Relaxed point defects in W3Te2Se4 (C2/c)

Each is one defect in a periodic cell, named by the atoms that it adds and removes. Nearby atoms may have rearranged, and its site needn't be the most stable one. Unless it was free, the lattice is the bulk crystal's, which may come from another functional.

One W vacancy (Se24Te12W17, charge -4, atomic moments summing to 1.6 μB), relaxed in r2SCAN+rVV10:
53
Lattice="10.1129 0 0.0543 5.0565 8.7646 0.0271 -0.4012 0 13.736" pbc="T T T"
Te 6.577 3.801 1.638
Te 11.745 6.723 1.602
Se 4.982 6.828 1.739
Se 5.044 0.847 1.827
Se 8.431 0.887 1.832
Te 1.772 1.054 1.762
Se 9.969 3.869 1.844
Se 3.218 3.85 1.921
Se 8.324 6.836 1.983
W 6.708 1.753 3.448
W 4.867 4.964 3.432
W 9.939 1.98 3.513
W 8.309 4.801 3.491
W 11.57 4.835 3.538
W 6.482 7.709 3.528
W 10.168 7.714 3.525
W 13.442 7.698 3.512
Se 1.566 0.953 5.018
Se 6.532 3.791 4.981
Se 4.99 0.873 5.092
Se 9.924 3.869 5.188
Se 4.89 6.724 5.208
Se 11.752 6.733 5.173
Te 3.213 3.73 5.262
Te 8.323 6.804 5.33
Te 8.338 0.889 5.395
Te 6.446 2.018 8.421
Te 11.511 4.927 8.443
Te 6.45 7.871 8.425
Se 4.766 4.929 8.636
Se 3.089 1.999 8.706
Se 9.833 2.016 8.667
Se 8.143 4.919 8.738
Se 9.83 7.855 8.669
Se 13.201 7.84 8.766
W 4.782 0.993 10.316
W 1.35 1.064 10.299
W 8.168 1.069 10.318
W 3.109 3.983 10.292
W 6.404 3.978 10.328
W 4.785 6.832 10.314
W 8.162 6.906 10.321
W 11.466 6.889 10.346
W 9.835 3.909 10.35
Se 6.439 2.01 11.926
Se 6.437 7.864 11.932
Se 9.805 1.999 12.016
Se 4.737 4.926 11.984
Se 11.501 4.929 11.955
Se 9.803 7.847 12.001
Te 3.075 2.012 12.193
Te 8.122 4.939 12.212
Te 13.185 7.856 12.223

One W vacancy (Se24Te12W17, charge -3, atomic moments summing to 0.8 μB), loosely relaxed in r2SCAN+rVV10:
53
Lattice="10.1129 0 0.0543 5.0565 8.7646 0.0271 -0.4012 0 13.736" pbc="T T T"
Te 6.588 3.803 1.615
Te 11.751 6.715 1.602
Te 1.733 1.057 1.703
Se 5.027 0.84 1.849
Se 8.419 0.884 1.839
Se 9.955 3.884 1.833
Se 4.997 6.832 1.767
Se 3.197 3.829 1.938
Se 8.327 6.862 2.007
W 4.878 4.915 3.412
W 6.7 1.772 3.451
W 9.938 1.995 3.495
W 8.3 4.805 3.491
W 11.554 4.829 3.538
W 6.493 7.737 3.546
W 10.189 7.724 3.537
W 13.432 7.684 3.515
Se 1.587 0.983 4.96
Se 6.538 3.794 4.987
Se 5.013 0.87 5.116
Se 9.909 3.868 5.189
Se 4.883 6.684 5.182
Se 11.76 6.716 5.185
Te 3.198 3.684 5.253
Te 8.331 6.812 5.341
Te 8.342 0.887 5.388
Te 6.449 2.017 8.426
Te 6.449 7.87 8.43
Te 11.512 4.927 8.454
Se 3.088 2 8.704
Se 9.833 2.019 8.68
Se 4.772 4.93 8.651
Se 8.141 4.922 8.731
Se 9.832 7.858 8.675
Se 13.2 7.844 8.764
W 4.776 1.002 10.316
W 1.366 1.061 10.303
W 8.165 1.063 10.322
W 9.827 3.923 10.349
W 3.111 3.972 10.295
W 6.419 3.977 10.331
W 4.779 6.845 10.316
W 8.162 6.901 10.318
W 11.475 6.894 10.348
Se 6.44 2.009 11.928
Se 11.5 4.929 11.95
Se 6.44 7.861 11.927
Se 9.805 2.006 12.007
Se 4.743 4.93 11.977
Se 9.803 7.849 11.997
Te 3.077 2.013 12.197
Te 8.123 4.945 12.216
Te 13.186 7.861 12.231

One W vacancy (Se24Te12W17, charge -1, atomic moments summing to 0.8 μB), relaxed in r2SCAN+rVV10:
53
Lattice="10.1129 0 0.0543 5.0565 8.7646 0.0271 -0.4012 0 13.736" pbc="T T T"
Te 6.593 3.801 1.602
Te 11.742 6.737 1.575
Se 5.055 0.812 1.835
Se 8.431 0.881 1.836
Te 1.812 1.111 1.793
Se 9.952 3.879 1.819
Se 5.015 6.845 1.781
Se 3.179 3.879 1.868
Se 8.335 6.856 1.993
W 6.699 1.761 3.422
W 4.859 4.898 3.387
W 9.949 1.997 3.495
W 8.303 4.81 3.484
W 11.541 4.835 3.521
W 13.433 7.695 3.505
W 10.178 7.68 3.565
W 6.543 7.756 3.555
Se 1.572 0.985 5.021
Se 6.525 3.783 4.964
Se 5.039 0.812 5.102
Te 3.184 3.641 5.173
Se 9.914 3.869 5.178
Se 4.897 6.688 5.152
Se 11.786 6.701 5.187
Te 8.341 0.881 5.381
Te 8.328 6.785 5.368
Te 6.445 2.022 8.446
Te 6.441 7.871 8.443
Te 11.507 4.931 8.476
Se 3.081 2.004 8.71
Se 9.826 2.022 8.691
Se 4.767 4.934 8.662
Se 8.132 4.926 8.741
Se 9.826 7.859 8.687
Se 13.193 7.846 8.77
W 4.768 1.007 10.32
W 1.364 1.063 10.307
W 8.159 1.061 10.328
W 3.105 3.974 10.305
W 6.416 3.98 10.337
W 4.771 6.85 10.321
W 8.154 6.904 10.325
W 9.819 3.931 10.353
W 11.473 6.897 10.358
Se 6.434 2.01 11.93
Se 6.434 7.862 11.931
Se 9.798 2.011 12.007
Se 4.738 4.934 11.979
Se 11.491 4.931 11.955
Se 9.794 7.853 11.998
Te 3.071 2.015 12.193
Te 8.117 4.95 12.216
Te 13.181 7.863 12.232

One interstitial Se atom (Se25Te12W18, charge -2), relaxed in r2SCAN+rVV10:
55
Lattice="10.1129 0 0.0543 5.0565 8.7646 0.0271 -0.4012 0 13.736" pbc="T T T"
Se 8.552 8.426 0.055
Te 1.585 0.919 1.716
Te 6.676 3.825 1.77
Te 11.676 6.771 1.764
Se 5.021 0.937 2.028
Se 3.276 3.835 2.029
Se 10.022 3.82 2.025
Se 4.984 6.762 1.961
Se 8.359 0.94 2.088
Se 8.338 6.703 2.162
W 3.3 1.842 3.615
W 4.97 4.841 3.61
W 6.624 1.904 3.705
W 10.026 1.943 3.72
W 8.356 4.73 3.72
W 11.648 4.816 3.669
W 6.593 7.739 3.659
W 13.398 7.695 3.652
W 10.033 7.777 3.689
Se 1.597 0.93 5.234
Se 4.946 0.922 5.315
Se 6.612 3.859 5.288
Se 4.926 6.744 5.273
Se 11.707 6.769 5.276
Se 10.031 3.839 5.357
Te 8.337 0.886 5.521
Te 3.273 3.834 5.455
Te 8.326 6.75 5.517
Te 6.502 2.009 8.343
Te 11.526 4.894 8.328
Te 6.474 7.844 8.308
Se 3.123 1.964 8.541
Se 9.861 2.002 8.549
Se 4.826 4.896 8.479
Se 9.873 7.845 8.514
Se 8.177 4.882 8.585
Se 13.231 7.835 8.568
W 1.411 1.049 10.149
W 3.154 3.942 10.097
W 4.756 6.802 10.113
W 8.212 6.858 10.142
W 11.547 6.872 10.144
W 4.792 0.979 10.17
W 8.219 1.011 10.188
W 9.845 3.902 10.215
W 6.461 3.982 10.199
Se 6.427 7.798 11.679
Se 6.479 1.985 11.774
Se 4.753 4.902 11.812
Se 11.557 4.905 11.769
Se 9.883 7.801 11.777
Se 9.842 1.98 11.863
Te 3.112 1.991 12.063
Te 8.161 4.951 12.091
Te 13.212 7.812 12.085

One interstitial Se atom (Se25Te12W18, charge -1, atomic moments summing to 0.8 μB), relaxed in r2SCAN+rVV10:
55
Lattice="10.1129 0 0.0543 5.0565 8.7646 0.0271 -0.4012 0 13.736" pbc="T T T"
Se 8.524 8.231 0.113
Te 1.57 0.996 1.728
Te 6.671 3.886 1.743
Te 11.684 6.833 1.759
Se 5.025 1.001 2.021
Se 3.277 3.896 2.027
Se 10.033 3.883 2.001
Se 4.987 6.829 1.956
Se 8.358 0.994 2.084
Se 8.335 6.826 2.208
W 3.299 1.898 3.612
W 4.981 4.905 3.599
W 6.622 1.972 3.686
W 10.032 2.009 3.702
W 8.36 4.784 3.68
W 11.644 4.885 3.66
W 13.4 7.743 3.65
W 6.562 7.829 3.672
W 10.071 7.856 3.697
Se 1.59 1.008 5.247
Se 4.955 0.994 5.313
Se 6.624 3.926 5.271
Se 10.021 3.905 5.34
Se 4.923 6.795 5.278
Se 11.717 6.823 5.285
Te 3.276 3.895 5.436
Te 8.339 0.946 5.507
Te 8.329 6.811 5.49
Te 6.494 1.957 8.348
Te 11.539 4.825 8.348
Te 6.468 7.789 8.303
Se 4.809 4.825 8.502
Se 9.883 7.785 8.511
Se 3.123 1.904 8.556
Se 9.86 1.952 8.552
Se 8.176 4.828 8.582
Se 13.232 7.789 8.559
W 1.4 0.991 10.147
W 3.152 3.862 10.143
W 4.745 6.745 10.111
W 8.214 6.8 10.135
W 11.562 6.813 10.147
W 4.801 0.918 10.171
W 8.213 0.96 10.186
W 6.466 3.924 10.205
W 9.842 3.851 10.221
Se 6.413 7.735 11.655
Se 6.48 1.929 11.78
Se 4.76 4.851 11.821
Se 11.55 4.851 11.786
Se 9.901 7.73 11.761
Se 9.835 1.928 11.863
Te 3.108 1.884 12.08
Te 8.162 4.903 12.093
Te 13.215 7.763 12.085

One interstitial Te atom (Se24Te13W18, charge -2), loosely relaxed in r2SCAN+rVV10:
55
Lattice="10.1129 0 0.0543 5.0565 8.7646 0.0271 -0.4012 0 13.736" pbc="T T T"
Te 10.487 7.486 0.711
Te 12.546 6.203 1.535
Te 1.549 0.891 1.797
Te 6.642 3.791 1.773
Se 5.206 6.724 1.897
Se 3.323 3.632 2.049
Se 10.012 3.794 1.954
Se 8.249 0.812 2.062
Se 4.803 1.081 2.05
Se 8.118 6.706 2.14
W 9.934 1.903 3.649
W 11.693 4.643 3.622
W 8.366 4.724 3.64
W 4.941 4.867 3.635
W 13.656 7.559 3.62
W 9.785 7.86 3.582
W 6.514 1.842 3.661
W 3.227 1.852 3.766
W 6.498 7.662 3.774
Se 11.645 6.786 4.961
Se 6.621 3.82 5.227
Se 1.453 0.926 5.299
Se 4.892 0.875 5.348
Se 9.995 3.791 5.321
Se 4.92 6.651 5.444
Te 8.257 0.794 5.464
Te 3.235 3.846 5.547
Te 8.318 6.695 5.536
Te 6.47 2.091 8.337
Te 6.422 7.923 8.346
Te 11.483 4.994 8.367
Se 9.82 7.936 8.534
Se 3.022 2.078 8.572
Se 9.816 2.082 8.592
Se 8.116 4.944 8.613
Se 4.753 4.999 8.57
Se 13.208 7.9 8.647
W 4.727 1.136 10.146
W 1.344 1.129 10.212
W 8.166 1.099 10.231
W 3.086 4.016 10.201
W 6.399 4.049 10.235
W 4.746 6.905 10.231
W 8.133 6.92 10.166
W 11.494 6.967 10.214
W 9.792 3.991 10.254
Se 9.771 7.96 11.673
Se 6.414 2.064 11.807
Se 11.474 5.004 11.832
Se 6.443 7.903 11.815
Se 9.786 2.074 11.914
Se 4.723 4.988 11.888
Te 3.05 2.071 12.096
Te 8.1 5.003 12.127
Te 13.167 7.917 12.149

One interstitial Te atom (Se24Te13W18, charge -1, atomic moments summing to 0.8 μB), loosely relaxed in r2SCAN+rVV10:
55
Lattice="10.1129 0 0.0543 5.0565 8.7646 0.0271 -0.4012 0 13.736" pbc="T T T"
Te 10.49 7.51 0.69
Te 12.523 6.191 1.527
Te 1.567 0.891 1.809
Te 6.645 3.788 1.767
Se 8.285 0.847 2.043
Se 3.333 3.632 2.046
Se 10.008 3.798 1.964
Se 5.174 6.734 1.957
Se 4.83 1.077 2.059
Se 8.125 6.707 2.137
W 11.702 4.644 3.625
W 8.354 4.728 3.643
W 4.94 4.83 3.639
W 13.573 7.614 3.615
W 9.824 7.83 3.576
W 6.561 1.835 3.657
W 9.953 1.906 3.656
W 3.239 1.858 3.772
W 6.538 7.694 3.775
Se 11.643 6.763 4.996
Se 6.626 3.811 5.232
Se 1.473 0.936 5.31
Se 4.922 0.864 5.333
Se 9.994 3.802 5.318
Se 4.908 6.679 5.386
Te 8.283 0.82 5.487
Te 3.25 3.847 5.549
Te 8.329 6.7 5.536
Te 6.458 2.086 8.333
Te 6.409 7.916 8.344
Te 11.473 4.99 8.369
Se 9.811 7.928 8.538
Se 3.02 2.076 8.573
Se 9.809 2.075 8.599
Se 8.11 4.94 8.612
Se 4.749 4.993 8.575
Se 13.198 7.901 8.648
W 4.726 1.133 10.146
W 1.347 1.116 10.207
W 8.146 1.1 10.23
W 3.074 4.018 10.198
W 6.403 4.034 10.233
W 4.741 6.907 10.229
W 8.114 6.916 10.163
W 11.49 6.958 10.211
W 9.788 3.99 10.253
Se 9.759 7.951 11.664
Se 6.404 2.059 11.813
Se 11.466 5.001 11.833
Se 6.433 7.898 11.816
Se 9.78 2.066 11.906
Se 4.718 4.982 11.878
Te 3.046 2.071 12.09
Te 8.093 5.001 12.122
Te 13.158 7.917 12.145

One interstitial W atom (Se24Te12W19, charge +4), relaxed in r2SCAN+rVV10:
55
Lattice="10.1129 0 0.0543 5.0565 8.7646 0.0271 -0.4012 0 13.736" pbc="T T T"
W 6.694 0.973 0.397
Te 6.632 3.594 1.433
Te 11.658 6.707 1.508
Te 1.547 0.796 1.553
Se 4.743 0.74 1.812
Se 3.207 3.736 1.794
Se 10.042 3.74 1.8
Se 4.952 6.589 1.771
Se 8.271 6.603 1.878
Se 8.466 0.744 1.97
W 6.555 1.661 3.397
W 4.901 4.645 3.386
W 8.321 4.602 3.408
W 3.205 1.815 3.451
W 10.034 1.866 3.5
W 11.646 4.735 3.471
W 13.373 7.51 3.489
W 6.554 7.589 3.451
W 9.967 7.602 3.465
Se 6.594 3.641 4.971
Se 1.544 0.797 5.052
Se 4.889 0.785 5.082
Se 9.985 3.764 5.132
Se 4.917 6.567 5.081
Se 11.645 6.665 5.11
Te 8.295 0.766 5.317
Te 3.23 3.762 5.328
Te 8.265 6.586 5.317
Te 6.489 2.204 8.576
Te 11.536 5.101 8.595
Te 6.486 7.996 8.564
Se 3.1 2.171 8.78
Se 9.863 2.175 8.756
Se 4.808 5.131 8.766
Se 8.167 5.111 8.843
Se 9.86 8.008 8.805
Se 13.228 7.99 8.851
W 1.392 1.219 10.39
W 4.747 1.168 10.395
W 8.254 1.178 10.401
W 3.155 4.132 10.399
W 9.834 4.07 10.446
W 6.457 4.214 10.449
W 4.779 7.037 10.438
W 8.204 7.058 10.464
W 11.529 7.078 10.481
Se 6.482 2.143 11.903
Se 11.525 5.073 12.031
Se 6.466 8.023 12.022
Se 9.837 2.159 12.094
Se 4.759 5.114 12.088
Se 9.879 8.047 12.141
Te 3.073 2.184 12.274
Te 8.17 5.097 12.336
Te 13.158 8.055 12.431

One interstitial W atom (Se24Te12W19, charge +2), loosely relaxed in r2SCAN+rVV10:
55
Lattice="10.1129 0 0.0543 5.0565 8.7646 0.0271 -0.4012 0 13.736" pbc="T T T"
Se 9.072 1.387 0.819
Te 11.614 6.677 1.626
Te 1.633 0.809 1.68
Te 6.558 3.767 1.754
Se 4.851 0.838 1.879
Se 8.257 6.705 1.945
W 7.368 0.483 2.018
Se 3.23 3.8 2.012
Se 9.97 3.909 1.952
Se 4.895 6.672 1.963
W 9.771 1.803 3.402
W 3.232 1.83 3.61
W 4.892 4.789 3.643
W 8.268 4.795 3.582
W 6.568 7.629 3.579
W 9.922 7.683 3.582
W 11.62 4.791 3.654
W 13.308 7.539 3.711
W 6.345 1.917 3.796
Se 1.386 0.894 5.044
Se 9.903 3.7 5.161
Se 4.762 0.808 5.334
Se 6.604 3.903 5.297
Se 4.938 6.706 5.302
Se 11.573 6.7 5.282
Te 8.224 0.854 5.444
Te 3.168 3.778 5.488
Te 8.267 6.718 5.486
Te 6.468 2.01 8.431
Te 11.523 4.944 8.441
Te 6.468 7.852 8.409
Se 9.855 2.018 8.63
Se 4.793 4.93 8.619
Se 3.126 2.002 8.663
Se 8.141 4.923 8.687
Se 13.212 7.839 8.726
Se 9.844 7.854 8.656
W 1.416 1.049 10.231
W 4.789 0.998 10.288
W 8.197 1.047 10.281
W 9.836 3.947 10.282
W 3.13 3.973 10.257
W 6.442 3.982 10.291
W 4.793 6.84 10.271
W 8.177 6.884 10.287
W 11.491 6.9 10.315
Se 6.465 2.007 11.874
Se 9.876 2.03 11.871
Se 4.762 4.928 11.933
Se 11.508 4.926 11.903
Se 6.458 7.854 11.874
Se 9.811 7.843 11.964
Te 3.091 2.014 12.143
Te 8.14 4.931 12.178
Te 13.204 7.836 12.18

One interstitial W atom (Se24Te12W19, charge +5, atomic moments summing to 0.9 μB), relaxed in r2SCAN+rVV10:
55
Lattice="10.1129 0 0.0543 5.0565 8.7646 0.0271 -0.4012 0 13.736" pbc="T T T"
W 6.659 0.986 0.332
Te 6.613 3.634 1.429
Te 1.529 0.798 1.54
Te 11.648 6.704 1.495
Se 4.744 0.747 1.818
Se 3.193 3.745 1.795
Se 10.031 3.755 1.8
Se 4.942 6.6 1.773
Se 8.264 6.617 1.88
Se 8.419 0.736 1.971
W 6.534 1.682 3.391
W 3.187 1.813 3.439
W 8.306 4.617 3.406
W 4.89 4.656 3.384
W 10.012 1.868 3.482
W 11.638 4.745 3.473
W 13.35 7.505 3.488
W 6.543 7.603 3.452
W 9.968 7.6 3.465
Se 1.524 0.811 5.045
Se 6.583 3.652 4.973
Se 4.876 0.79 5.076
Se 9.973 3.762 5.125
Se 4.904 6.575 5.082
Se 11.636 6.665 5.121
Te 8.276 0.773 5.306
Te 3.221 3.758 5.327
Te 8.259 6.595 5.318
Te 6.503 2.192 8.588
Te 11.549 5.09 8.597
Te 6.498 7.989 8.555
Se 3.125 2.157 8.8
Se 9.883 2.161 8.76
Se 4.815 5.126 8.764
Se 8.183 5.111 8.845
Se 9.87 8.001 8.814
Se 13.24 7.979 8.84
W 4.764 1.145 10.418
W 1.412 1.193 10.398
W 8.286 1.151 10.399
W 3.167 4.129 10.41
W 6.471 4.229 10.447
W 4.792 7.038 10.435
W 9.848 4.063 10.451
W 8.203 7.061 10.472
W 11.549 7.068 10.486
Se 6.52 2.155 11.874
Se 11.536 5.064 12.037
Se 6.47 8.014 12.04
Se 9.858 2.147 12.097
Se 4.769 5.118 12.092
Se 9.903 8.025 12.156
Te 3.081 2.183 12.293
Te 8.184 5.096 12.339
Te 13.164 8.04 12.452

One interstitial W atom (Se24Te12W19, charge +3, atomic moments summing to 0.9 μB), loosely relaxed in r2SCAN+rVV10:
55
Lattice="10.1129 0 0.0543 5.0565 8.7646 0.0271 -0.4012 0 13.736" pbc="T T T"
W 6.714 1.038 0.381
Te 6.637 3.647 1.457
Te 1.56 0.8 1.593
Te 11.67 6.675 1.568
Se 4.765 0.744 1.814
Se 3.22 3.741 1.831
Se 10.038 3.738 1.833
Se 4.959 6.591 1.809
Se 8.282 6.604 1.91
Se 8.455 0.757 1.998
W 6.562 1.684 3.428
W 4.908 4.652 3.437
W 3.229 1.825 3.489
W 10.035 1.87 3.536
W 8.324 4.606 3.455
W 11.651 4.718 3.513
W 13.379 7.518 3.52
W 6.565 7.587 3.488
W 9.976 7.609 3.491
Se 6.6 3.646 5.017
Se 1.557 0.803 5.08
Se 4.907 0.791 5.109
Se 4.923 6.577 5.121
Se 11.651 6.662 5.135
Se 9.984 3.761 5.177
Te 8.296 0.776 5.341
Te 3.239 3.751 5.371
Te 8.279 6.595 5.353
Te 6.479 2.193 8.538
Te 6.472 7.99 8.528
Te 11.53 5.095 8.561
Se 9.856 2.166 8.725
Se 4.797 5.125 8.729
Se 3.096 2.159 8.755
Se 8.164 5.098 8.803
Se 9.854 8.001 8.764
Se 13.215 7.984 8.821
W 1.384 1.211 10.356
W 4.747 1.153 10.366
W 8.238 1.176 10.368
W 3.148 4.128 10.365
W 9.83 4.069 10.411
W 6.448 4.205 10.408
W 4.767 7.028 10.407
W 8.2 7.047 10.421
W 11.514 7.071 10.446
Se 6.473 2.155 11.87
Se 11.519 5.069 12.002
Se 6.46 8.012 11.987
Se 9.83 2.154 12.059
Se 4.753 5.109 12.054
Se 9.856 8.03 12.108
Te 3.069 2.176 12.243
Te 8.163 5.094 12.297
Te 13.142 8.054 12.398

One interstitial W atom (Se24Te12W19, charge +1, atomic moments summing to 0.9 μB), loosely relaxed in r2SCAN+rVV10:
55
Lattice="10.1129 0 0.0543 5.0565 8.7646 0.0271 -0.4012 0 13.736" pbc="T T T"
Se 8.828 1.302 0.827
Te 1.572 0.842 1.591
Te 11.625 6.767 1.598
Te 6.503 3.806 1.725
Se 4.862 0.87 1.858
Se 9.949 3.921 1.885
Se 4.854 6.696 1.927
Se 8.212 6.733 1.984
Se 3.23 3.842 2.063
W 7.395 0.518 2.428
W 9.881 1.892 3.391
W 3.158 1.774 3.568
W 8.24 4.745 3.56
W 11.537 4.838 3.626
W 6.46 7.716 3.56
W 9.932 7.72 3.563
W 4.969 4.889 3.651
W 6.085 2.112 3.842
W 13.289 7.327 3.772
Se 1.347 0.928 5.085
Te 8.109 0.866 5.207
Se 9.885 3.721 5.169
Se 11.488 6.675 5.341
Se 4.657 0.808 5.362
Te 3.158 3.797 5.403
Se 6.597 3.978 5.368
Se 4.944 6.734 5.371
Te 8.218 6.736 5.406
Te 6.521 1.982 8.424
Te 11.57 4.913 8.442
Te 6.518 7.834 8.417
Se 9.892 1.987 8.629
Se 4.836 4.904 8.613
Se 9.888 7.829 8.647
Se 3.162 1.98 8.654
Se 8.198 4.899 8.687
Se 13.261 7.819 8.71
W 1.453 1.035 10.237
W 4.827 0.975 10.275
W 8.242 1.019 10.282
W 3.176 3.944 10.254
W 9.883 3.911 10.287
W 6.489 3.958 10.284
W 4.832 6.817 10.265
W 8.229 6.861 10.287
W 11.541 6.876 10.305
Se 6.503 1.984 11.862
Se 9.906 1.997 11.899
Se 4.808 4.904 11.924
Se 11.556 4.906 11.897
Se 6.502 7.831 11.869
Se 9.863 7.822 11.955
Te 3.135 1.992 12.141
Te 8.183 4.908 12.175
Te 13.251 7.804 12.175

Se in place of one W atom (Se25Te12W17, charge +2), relaxed in r2SCAN+rVV10:
54
Lattice="10.1129 0 0.0543 5.0565 8.7646 0.0271 -0.4012 0 13.736" pbc="T T T"
Te 1.739 0.922 1.509
Te 6.642 3.829 1.584
Te 11.701 6.736 1.569
Se 5.007 0.867 1.707
Se 9.979 3.953 1.838
Se 4.967 6.752 1.803
Se 8.337 6.835 1.839
Se 8.176 0.878 1.854
Se 3.219 3.822 1.911
W 8.359 4.906 3.39
Se 10.043 1.111 3.535
W 3.46 1.799 3.454
W 6.466 1.835 3.487
W 4.934 4.823 3.456
W 6.638 7.706 3.482
W 13.361 7.653 3.515
W 10.041 7.771 3.486
W 11.641 4.919 3.559
Se 6.67 3.847 5.009
Se 1.805 0.861 5.129
Se 10.001 3.919 5.067
Se 4.951 6.741 5.125
Se 4.969 0.851 5.22
Se 11.689 6.818 5.174
Te 3.236 3.813 5.321
Te 8.164 0.886 5.45
Te 8.352 6.729 5.379
Te 6.445 2.022 8.47
Te 11.491 4.941 8.485
Te 6.44 7.862 8.467
Se 3.072 2.004 8.721
Se 9.819 2.022 8.698
Se 4.763 4.938 8.675
Se 8.13 4.927 8.748
Se 9.821 7.857 8.704
Se 13.188 7.846 8.781
W 4.758 1.007 10.328
W 1.356 1.062 10.311
W 8.163 1.056 10.337
W 3.099 3.976 10.305
W 6.419 3.984 10.344
W 4.761 6.851 10.332
W 8.159 6.893 10.338
W 9.814 3.932 10.356
W 11.474 6.898 10.369
Se 6.432 2.007 11.925
Se 6.432 7.854 11.926
Se 9.792 2.015 12.01
Se 4.735 4.929 11.979
Se 11.486 4.927 11.958
Se 9.794 7.853 12.004
Te 3.061 2.016 12.187
Te 8.125 4.941 12.226
Te 13.178 7.865 12.245

Te in place of one W atom (Se24Te13W17, charge +2), loosely relaxed in r2SCAN+rVV10:
54
Lattice="10.1129 0 0.0543 5.0565 8.7646 0.0271 -0.4012 0 13.736" pbc="T T T"
Te 1.794 0.849 1.461
Te 6.659 3.836 1.597
Te 11.715 6.753 1.554
Se 5.017 0.868 1.696
Se 8.122 0.857 1.81
Se 4.972 6.74 1.808
Se 8.363 6.83 1.825
Se 3.207 3.81 1.916
Se 9.988 3.973 1.862
W 8.332 4.947 3.434
Te 10.044 1.464 3.478
W 3.477 1.773 3.45
W 6.444 1.835 3.493
W 4.943 4.798 3.46
W 13.365 7.645 3.509
W 6.644 7.681 3.47
W 10.056 7.776 3.487
W 11.653 4.958 3.55
Se 6.667 3.848 5.03
Se 1.824 0.817 5.137
Se 9.976 3.983 5.116
Se 4.956 6.736 5.108
Se 4.966 0.857 5.234
Se 11.698 6.832 5.19
Te 3.217 3.802 5.31
Te 8.356 6.778 5.403
Te 8.146 0.868 5.457
Te 6.439 2.027 8.467
Te 11.489 4.946 8.484
Te 6.433 7.866 8.465
Se 3.067 2.008 8.718
Se 9.813 2.026 8.695
Se 4.757 4.942 8.668
Se 8.126 4.932 8.744
Se 9.816 7.863 8.701
Se 13.183 7.852 8.779
W 4.755 1.011 10.324
W 1.352 1.066 10.31
W 8.156 1.061 10.334
W 3.096 3.98 10.301
W 6.412 3.99 10.339
W 4.755 6.852 10.328
W 8.154 6.898 10.333
W 9.811 3.936 10.353
W 11.468 6.906 10.367
Se 6.427 2.014 11.924
Se 6.427 7.857 11.921
Se 9.787 2.019 12.008
Se 4.73 4.933 11.977
Se 11.483 4.932 11.954
Se 9.788 7.857 12.002
Te 3.061 2.023 12.18
Te 8.118 4.944 12.22
Te 13.174 7.869 12.241

Te in place of one W atom (Se24Te13W17, charge +1, atomic moments summing to 0.8 μB), relaxed in r2SCAN+rVV10:
54
Lattice="10.1129 0 0.0543 5.0565 8.7646 0.0271 -0.4012 0 13.736" pbc="T T T"
Te 1.8 0.843 1.462
Te 6.645 3.839 1.609
Te 11.717 6.764 1.556
Se 5.011 0.87 1.711
Se 8.111 0.846 1.792
Se 4.974 6.753 1.806
Se 8.361 6.812 1.84
Se 3.214 3.814 1.906
Se 10.006 3.959 1.851
W 3.459 1.782 3.447
W 8.342 4.912 3.442
Te 10.027 1.454 3.482
W 6.464 1.841 3.488
W 4.92 4.827 3.458
W 11.648 4.957 3.53
W 6.65 7.686 3.474
W 13.368 7.652 3.511
W 10.053 7.777 3.486
Se 6.648 3.854 5.027
Se 1.821 0.828 5.137
Se 9.983 3.96 5.103
Se 4.954 6.751 5.117
Se 4.967 0.862 5.217
Se 11.696 6.821 5.183
Te 3.217 3.809 5.302
Te 8.355 6.769 5.39
Te 8.135 0.858 5.478
Te 6.438 2.03 8.469
Te 11.492 4.947 8.485
Te 6.437 7.867 8.465
Se 3.071 2.008 8.719
Se 9.818 2.024 8.695
Se 4.76 4.943 8.666
Se 8.128 4.93 8.745
Se 9.821 7.863 8.699
Se 13.185 7.851 8.778
W 4.759 1.009 10.327
W 1.354 1.066 10.312
W 8.157 1.062 10.335
W 3.097 3.985 10.304
W 6.411 3.992 10.341
W 4.757 6.851 10.327
W 8.156 6.9 10.333
W 9.813 3.934 10.355
W 11.47 6.905 10.368
Se 6.429 2.016 11.929
Se 6.428 7.856 11.924
Se 9.789 2.018 12.01
Se 4.73 4.936 11.981
Se 11.484 4.935 11.959
Se 9.789 7.857 12.006
Te 3.065 2.027 12.181
Te 8.118 4.945 12.22
Te 13.177 7.868 12.24

W in place of one Se atom (Se23Te12W19, charge +1, atomic moments summing to 0.8 μB), loosely relaxed in r2SCAN+rVV10:
54
Lattice="10.1129 0 0.0543 5.0565 8.7646 0.0271 -0.4012 0 13.736" pbc="T T T"
Te 1.522 1.026 1.492
Te 6.69 3.809 1.53
Te 11.567 6.68 1.545
Se 4.931 0.931 1.709
W 9.892 3.934 1.677
Se 4.937 6.76 1.724
Se 8.27 0.889 1.828
Se 3.257 3.828 1.813
Se 8.275 6.811 1.824
W 6.542 1.843 3.415
W 3.295 1.871 3.389
W 9.917 2.067 3.388
W 11.538 4.693 3.436
W 4.956 4.851 3.397
W 13.34 7.648 3.428
W 6.537 7.755 3.407
W 9.934 7.822 3.419
W 8.385 4.834 3.451
Se 1.509 0.974 4.954
Se 6.615 3.824 5
Se 11.611 6.746 5
Se 4.901 6.762 5.042
Se 4.9 0.919 5.094
Se 9.949 3.848 5.21
Te 8.264 0.878 5.263
Te 3.27 3.827 5.27
Te 8.26 6.837 5.318
Te 6.495 2.008 8.493
Te 11.557 4.929 8.506
Te 6.493 7.841 8.499
Se 3.124 1.985 8.745
Se 9.87 1.989 8.72
Se 4.827 4.919 8.706
Se 9.865 7.84 8.729
Se 8.178 4.913 8.785
Se 13.24 7.829 8.804
W 1.409 1.042 10.344
W 3.155 3.96 10.332
W 4.812 0.991 10.357
W 8.203 1.038 10.367
W 9.878 3.907 10.366
W 6.472 3.959 10.387
W 4.812 6.832 10.366
W 8.212 6.883 10.38
W 11.52 6.885 10.396
Se 6.479 1.986 11.968
Se 9.84 2.001 12.03
Se 4.782 4.914 12.014
Se 11.542 4.908 11.975
Se 6.479 7.839 11.97
Se 9.846 7.845 12.039
Te 3.114 2.007 12.212
Te 8.212 4.903 12.26
Te 13.22 7.843 12.275
